Relaxed structures: Fm-3m SrO(100) on F-43m TiPtGe(100)

5 cells of SrO(100) on 4 of TiPtGe(100), with [031] along [01-1]; the film is strained by +3.1% and +3.1% in the plane and −1.4% along its normal. The learned potential PET-MAD placed the film on the substrate, for up to three pairs of terminations. DFT then relaxed up to 6 Å on each side of the interface, with the rest of the substrate held and the rest of the film rigid, and the same atoms of each slab alone.

The interface (32 Ge, 35 O, 32 Pt, 35 Sr and 32 Ti atoms), relaxed in r2SCAN+rVV10:
166
Lattice="0 8.3962 0 -8.3962 0 0 0 0 53.76" pbc="T T F"
Pt -4.204 2.089 6.843
Pt -0.006 6.287 6.843
Ge 0 0.117 7.847
Ge -0.003 4.064 7.843
Ge -4.198 4.315 7.847
Ge -4.201 8.262 7.843
Ti -6.493 2.098 7.935
Ti -1.907 2.098 7.939
Ti -6.106 6.296 7.939
Ti -2.295 6.296 7.935
Pt -6.299 4.194 9.408
Pt -2.099 4.195 9.41
Pt -6.297 8.393 9.41
Pt -2.101 8.392 9.408
Ti 0 0.006 10.852
Ge -6.295 2.096 10.88
Ge -2.098 2.095 10.88
Ti -4.198 4.204 10.852
Ti 0 4.192 10.852
Ge -6.296 6.293 10.88
Ge -2.097 6.294 10.88
Ti -4.198 8.39 10.852
Pt -4.198 2.099 12.341
Pt 0 2.099 12.341
Pt -4.198 6.297 12.341
Pt 0 6.297 12.341
Ge -4.198 0 13.826
Ge 0 0 13.826
Ti -6.297 2.099 13.826
Ti -2.099 2.099 13.826
Ge -4.198 4.198 13.826
Ge 0 4.198 13.826
Ti -6.297 6.297 13.826
Ti -2.099 6.297 13.826
Pt -6.297 0 15.31
Pt -2.099 0 15.31
Pt -6.297 4.198 15.31
Pt -2.099 4.198 15.31
Ti -4.198 0 16.794
Ti 0 0 16.794
Ge -6.297 2.099 16.794
Ge -2.099 2.099 16.794
Ti -4.198 4.198 16.794
Ti 0 4.198 16.794
Ge -6.297 6.297 16.794
Ge -2.099 6.297 16.794
Pt -4.198 2.099 18.278
Pt 0 2.099 18.278
Pt -4.198 6.297 18.278
Pt 0 6.297 18.278
Ge -4.198 0 19.763
Ge 0 0 19.763
Ti -6.297 2.099 19.763
Ti -2.099 2.099 19.763
Ge -4.198 4.198 19.763
Ge 0 4.198 19.763
Ti -6.297 6.297 19.763
Ti -2.099 6.297 19.763
Pt -6.297 0 21.247
Pt -2.099 0 21.247
Pt -6.297 4.198 21.247
Pt -2.099 4.198 21.247
Ti -4.198 0 22.731
Ti 0 0 22.731
Ge -6.297 2.099 22.731
Ge -2.099 2.099 22.731
Ti -4.198 4.198 22.731
Ti 0 4.198 22.731
Ge -6.297 6.297 22.731
Ge -2.099 6.297 22.731
Pt -4.198 2.099 24.215
Pt 0 2.099 24.215
Pt -4.198 6.297 24.215
Pt 0 6.297 24.215
Ge -4.179 0.006 25.593
Ge -8.337 8.388 25.597
Ti -6.288 2.113 25.723
Ti -2.112 2.239 25.679
Ti -6.298 6.205 25.709
Ti -2.106 6.294 25.693
Ge -4.236 4.194 25.771
Ge -0.011 4.197 25.849
Pt -2.069 0.111 26.964
Pt -6.211 8.317 27.051
Pt -6.324 4.169 27.326
Pt -2.175 4.276 27.315
Pt -4.352 5.843 28.446
Ti -8.385 8.335 28.389
Ti -4.057 0.22 28.464
Ge -6.133 1.936 28.605
Ge -1.993 2.073 28.619
Ge -1.991 6.553 28.627
Ge -6.7 6.317 28.75
Ti -4.174 3.406 29.276
Ti -0.381 4.513 29.251
Pt -8.234 1.862 29.859
O -0.686 4.851 31.116
O -4.278 3.502 31.166
Sr -3.748 6.12 31.495
Sr -0.194 7.437 31.586
Sr -5.448 0.721 31.688
Sr -6.768 4.197 31.7
Sr -2.019 2.319 31.778
O -2.982 0.019 31.926
O -7.784 1.796 32.01
O -6.135 6.736 31.983
O -3.547 5.77 34.234
O -0.295 7.449 34.241
O -5.308 0.898 34.291
Sr -7.802 1.649 34.322
O -1.975 2.56 34.295
Sr -4.43 3.341 34.333
O -6.921 4.186 34.264
Sr -1.084 4.995 34.278
Sr -6.146 6.689 34.315
Sr -2.794 8.315 34.281
Sr -5.289 0.808 36.816
O -7.808 1.648 36.816
Sr -1.931 2.488 36.816
O -4.45 3.327 36.816
Sr -6.968 4.167 36.816
O -1.091 5.007 36.816
Sr -3.61 5.846 36.816
O -6.129 6.686 36.816
Sr -0.252 7.525 36.816
O -2.77 8.365 36.816
O -5.289 0.808 39.356
Sr -7.808 1.648 39.356
O -1.931 2.488 39.356
Sr -4.45 3.327 39.356
O -6.968 4.167 39.356
Sr -1.091 5.007 39.356
O -3.61 5.846 39.356
Sr -6.129 6.686 39.356
O -0.252 7.525 39.356
Sr -2.77 8.365 39.356
Sr -5.289 0.808 41.895
O -7.808 1.648 41.895
Sr -1.931 2.488 41.895
O -4.45 3.327 41.895
Sr -6.968 4.167 41.895
O -1.091 5.007 41.895
Sr -3.61 5.846 41.895
O -6.129 6.686 41.895
Sr -0.252 7.525 41.895
O -2.77 8.365 41.895
O -5.295 0.806 44.443
Sr -7.806 1.65 44.437
O -1.936 2.485 44.443
Sr -4.448 3.329 44.437
O -6.974 4.164 44.443
Sr -1.089 5.009 44.437
O -3.616 5.844 44.443
Sr -6.127 6.688 44.437
O -0.257 7.523 44.443
Sr -2.768 8.367 44.437
Sr -5.291 0.807 46.937
O -7.81 1.639 46.884
Sr -1.933 2.486 46.937
O -4.452 3.318 46.884
Sr -6.971 4.165 46.937
O -1.093 4.997 46.884
Sr -3.612 5.845 46.937
O -6.131 6.677 46.884
Sr -0.254 7.524 46.937
O -2.773 8.356 46.884

The strained slab of Fm-3m SrO(100) alone (35 O and 35 Sr atoms), relaxed in r2SCAN+rVV10:
70
Lattice="0 8.3962 0 -8.3962 0 0 0 0 28.8" pbc="T T F"
Sr -5.289 0.809 6.828
Sr -1.931 2.488 6.828
Sr -6.968 4.167 6.828
Sr -3.61 5.847 6.828
Sr -0.252 7.526 6.828
O -7.808 1.645 6.877
O -4.449 3.324 6.877
O -1.091 5.003 6.877
O -6.128 6.683 6.877
O -2.77 8.362 6.877
O -5.289 0.808 9.303
Sr -7.808 1.648 9.327
O -1.931 2.488 9.303
Sr -4.449 3.328 9.327
O -6.968 4.167 9.303
Sr -1.091 5.007 9.327
O -3.61 5.846 9.303
Sr -6.128 6.686 9.327
O -0.251 7.525 9.303
Sr -2.77 8.365 9.327
Sr -5.288 0.809 11.861
O -7.807 1.649 11.861
Sr -1.93 2.489 11.861
O -4.448 3.328 11.861
Sr -6.967 4.168 11.861
O -1.09 5.008 11.861
Sr -3.609 5.847 11.861
O -6.128 6.687 11.861
Sr -0.25 7.526 11.861
O -2.769 8.366 11.861
O -5.288 0.809 14.4
Sr -7.807 1.649 14.4
O -1.93 2.489 14.4
Sr -4.448 3.328 14.4
O -6.967 4.168 14.4
Sr -1.09 5.008 14.4
O -3.609 5.847 14.4
Sr -6.128 6.687 14.4
O -0.25 7.526 14.4
Sr -2.769 8.366 14.4
Sr -5.288 0.809 16.939
O -7.807 1.649 16.939
Sr -1.93 2.489 16.939
O -4.448 3.328 16.939
Sr -6.967 4.168 16.939
O -1.09 5.008 16.939
Sr -3.609 5.847 16.939
O -6.128 6.687 16.939
Sr -0.25 7.526 16.939
O -2.769 8.366 16.939
O -5.294 0.807 19.487
Sr -7.805 1.651 19.482
O -1.935 2.486 19.487
Sr -4.447 3.33 19.482
O -6.973 4.165 19.487
Sr -1.088 5.009 19.482
O -3.614 5.845 19.487
Sr -6.126 6.689 19.482
O -0.256 7.524 19.487
Sr -2.767 8.368 19.482
O -7.809 1.64 21.929
O -4.45 3.319 21.929
O -1.092 4.998 21.929
O -6.13 6.678 21.929
O -2.771 8.357 21.929
Sr -5.29 0.808 21.982
Sr -1.931 2.487 21.982
Sr -6.969 4.166 21.982
Sr -3.611 5.845 21.982
Sr -0.252 7.525 21.982
